Relaxed surfaces of Ti2Be2C3 (R-3m)

Miller indices refer to the conventional cell with roughly a = 3.1 Å, c = 22.7 Å. A slab's termination, or an adsorbate's site, needn't be the most stable one. Unless it was free, the lattice is the bulk crystal's, which may come from another functional.

A (01-15) slab (10 Be, 15 C and 10 Ti atoms), relaxed in r2SCAN:
35
Lattice="3.0545 0 0 1.5273 8.7367 0 0 0 25.2653" pbc="T T F"
Be 3.055 2.623 7.553
C 1.527 1.745 7.825
Ti 3.055 0.19 8.032
C 3.055 7.408 8.063
C 3.055 4.334 8.281
Ti 1.527 5.901 8.259
Be 1.527 3.431 8.737
Be 1.527 1.368 9.648
C 3.055 0.428 10.108
Ti 3.055 7.58 10.241
C 1.527 6.063 10.329
Ti 3.055 4.52 10.481
C 1.527 2.972 10.587
Be 3.055 2.049 11.072
Be 3.055 0.017 11.918
C 3.055 7.828 12.39
Ti 1.527 6.245 12.499
C 3.055 4.732 12.633
Ti 1.527 3.219 12.766
C 3.055 1.635 12.875
Be 1.527 0.71 13.347
Be 3.055 7.415 14.193
C 1.527 6.492 14.678
Ti 3.055 4.944 14.784
C 1.527 3.4 14.937
Ti 3.055 1.884 15.025
C 1.527 0.3 15.157
Be 1.527 8.095 15.617
Be 1.527 6.033 16.529
Ti 1.527 3.563 17.006
C 3.055 5.13 16.984
Ti 1.527 0.537 17.234
C 3.055 2.056 17.202
C 1.527 7.719 17.441
Be 3.055 6.841 17.712

A (0001) slab (4 Be, 6 C and 4 Ti atoms), relaxed in r2SCAN:
14
Lattice="3.0545 0 0 -1.5273 2.6453 0 0 0 28.4599" pbc="T T F"
Be 0 0 7.443
C 1.527 0.882 7.892
Ti 0 1.764 9.205
C 0 0 10.459
Ti 1.527 0.882 11.705
C 0 1.764 13.014
Be 0 0 13.568
Be 0 1.764 14.892
C 0 0 15.446
Ti 1.527 0.882 16.754
C 0 1.764 18.001
Ti 0 0 19.255
C 1.527 0.882 20.568
Be 0 1.764 21.017

A (01-18) slab (12 Be, 18 C and 12 Ti atoms), relaxed in r2SCAN:
42
Lattice="3.0545 0 0 0 10.3273 0 0 0 25.2733" pbc="T T F"
C 0 3.775 7.442
Be 1.527 2.843 7.645
Ti 1.527 5.229 7.673
C 0 6.748 7.821
Ti 1.527 8.182 8.116
Be 1.527 0.285 8.161
C 0 9.739 8.25
C 1.527 1.815 9.159
Be 0 0.842 9.516
Ti 0 3.391 9.537
C 1.527 4.913 9.748
Ti 0 6.401 9.983
Be 0 8.982 9.957
C 1.527 7.978 10.199
C 0 0.04 11.203
Ti 1.527 1.574 11.468
Be 1.527 9.351 11.484
C 0 3.092 11.671
Ti 1.527 4.6 11.873
Be 1.527 7.179 11.869
C 0 6.171 12.131
C 1.527 8.549 13.143
Be 0 7.541 13.404
Ti 0 10.12 13.401
C 1.527 1.301 13.603
Ti 0 2.819 13.806
Be 0 5.369 13.789
C 1.527 4.353 14.07
C 0 6.742 15.074
Be 1.527 5.738 15.316
Ti 1.527 8.319 15.29
C 0 9.807 15.525
Ti 1.527 1.002 15.736
Be 1.527 3.55 15.758
C 0 2.577 16.114
C 1.527 4.98 17.024
Be 0 4.107 17.112
Ti 0 6.538 17.157
C 1.527 7.972 17.452
Be 0 1.549 17.629
Ti 0 9.49 17.6
C 1.527 0.618 17.831

A (0 1 -1 11) slab (14 Be, 21 C and 14 Ti atoms), relaxed in r2SCAN:
49
Lattice="3.0545 0 0 1.5273 12.2871 0 0 0 26.3105" pbc="T T F"
C 3.055 3.155 7.479
Be 1.527 2.175 7.559
Ti 1.527 4.561 7.919
C 3.055 6.041 8.303
Ti 1.527 7.418 8.817
C 1.527 1.004 8.966
Be 3.055 0.066 9.116
C 3.055 8.933 9.19
Be 1.527 9.807 9.248
Ti 3.055 2.474 9.485
C 1.527 3.954 9.929
Ti 3.055 5.371 10.388
C 1.527 11.165 10.474
Be 3.055 10.15 10.673
C 1.527 6.897 10.844
Be 3.055 7.925 10.762
Ti 1.527 0.39 11.088
C 3.055 1.837 11.549
Ti 1.527 3.297 11.98
C 3.055 9.096 12.208
Be 1.527 8.05 12.326
Be 1.527 5.844 12.37
C 3.055 4.807 12.473
Ti 1.527 10.579 12.711
C 3.055 12.045 13.155
Ti 3.055 1.223 13.599
C 1.527 6.995 13.838
Be 3.055 5.959 13.941
Be 3.055 3.753 13.985
C 1.527 2.706 14.103
Ti 3.055 8.506 14.33
C 1.527 9.966 14.762
Ti 3.055 11.413 15.223
Be 1.527 3.877 15.549
C 3.055 4.905 15.467
Be 1.527 1.652 15.638
C 3.055 0.638 15.837
Ti 1.527 6.431 15.922
C 3.055 7.848 16.381
Ti 1.527 9.328 16.826
Be 3.055 1.995 17.063
C 1.527 2.869 17.12
Be 1.527 11.737 17.195
C 3.055 10.799 17.344
Ti 3.055 4.384 17.494
C 1.527 5.761 18.007
Ti 3.055 7.242 18.392
C 1.527 8.647 18.831
Be 3.055 9.627 18.751
